Relaxed structures: Fm-3m Cu(100) on Pnnm RuAs2(101)

13 cells of Cu(100) on 2 of RuAs2(101), with [05-1] along [1-1-1]; the film is strained by −3.7% and −3.8% in the plane and +4.5% along its normal. The learned potential PET-MAD placed the film on the substrate, for up to three pairs of terminations. DFT then relaxed up to 6 Å on each side of the interface, with the rest of the substrate held and the rest of the film rigid, and the same atoms of each slab alone.

The strained slab of Fm-3m Cu(100) alone (Cu91), relaxed in r2SCAN+rVV10:
91
Lattice="6.1928 6.1973 0 -6.1928 6.1973 0 0 0 25.6" pbc="T T F"
Cu -0.785 0.911 7.304
Cu -1.268 3.294 7.306
Cu 1.115 3.769 7.305
Cu 3.496 4.247 7.304
Cu -4.125 5.205 7.306
Cu -1.742 5.679 7.308
Cu 0.641 6.153 7.302
Cu 3.024 6.633 7.299
Cu -4.601 7.586 7.309
Cu -2.223 8.062 7.307
Cu 0.159 8.536 7.303
Cu 2.541 9.017 7.302
Cu -0.314 10.921 7.304
Cu 0.159 2.34 9.117
Cu 2.542 2.818 9.118
Cu -2.695 4.247 9.114
Cu -0.312 4.724 9.114
Cu 2.069 5.202 9.111
Cu 4.45 5.678 9.112
Cu -5.555 6.153 9.117
Cu -3.172 6.631 9.119
Cu -0.79 7.108 9.115
Cu 1.59 7.584 9.111
Cu 3.97 8.06 9.11
Cu -1.268 9.492 9.115
Cu 1.116 9.967 9.111
Cu -0.793 0.909 10.964
Cu -1.269 3.294 10.964
Cu 1.114 3.771 10.965
Cu 3.496 4.249 10.964
Cu -4.125 5.198 10.964
Cu -1.743 5.678 10.965
Cu 0.639 6.155 10.964
Cu 3.019 6.631 10.963
Cu -4.603 7.584 10.965
Cu -2.22 8.062 10.966
Cu 0.162 8.539 10.963
Cu 2.544 9.013 10.963
Cu -0.315 10.921 10.964
Cu 0.162 2.34 12.804
Cu 2.544 2.817 12.804
Cu -2.696 4.247 12.804
Cu -0.314 4.724 12.804
Cu 2.068 5.2 12.804
Cu 4.449 5.677 12.804
Cu -5.554 6.154 12.804
Cu -3.172 6.631 12.804
Cu -0.791 7.107 12.804
Cu 1.591 7.584 12.804
Cu 3.973 8.061 12.804
Cu -1.267 9.491 12.804
Cu 1.115 9.968 12.804
Cu -0.79 0.911 14.644
Cu -1.267 3.294 14.644
Cu 1.115 3.771 14.644
Cu 3.497 4.248 14.644
Cu -4.125 5.201 14.644
Cu -1.743 5.678 14.644
Cu 0.639 6.155 14.644
Cu 3.021 6.631 14.644
Cu -4.601 7.585 14.644
Cu -2.219 8.062 14.644
Cu 0.163 8.538 14.644
Cu 2.544 9.015 14.644
Cu -0.314 10.922 14.644
Cu 0.162 2.339 16.494
Cu 2.543 2.816 16.494
Cu -2.697 4.246 16.494
Cu -0.315 4.723 16.494
Cu 2.067 5.199 16.494
Cu 4.449 5.676 16.494
Cu -5.555 6.153 16.494
Cu -3.173 6.63 16.494
Cu -0.791 7.106 16.494
Cu 1.591 7.583 16.494
Cu 3.973 8.06 16.494
Cu -1.268 9.49 16.494
Cu 1.114 9.966 16.494
Cu -0.791 0.909 18.301
Cu -1.267 3.293 18.301
Cu 1.115 3.77 18.301
Cu 3.497 4.246 18.301
Cu -4.125 5.2 18.301
Cu -1.743 5.676 18.301
Cu 0.638 6.153 18.301
Cu 3.02 6.63 18.301
Cu -4.602 7.583 18.301
Cu -2.22 8.06 18.301
Cu 0.162 8.537 18.301
Cu 2.544 9.014 18.301
Cu -0.314 10.92 18.301
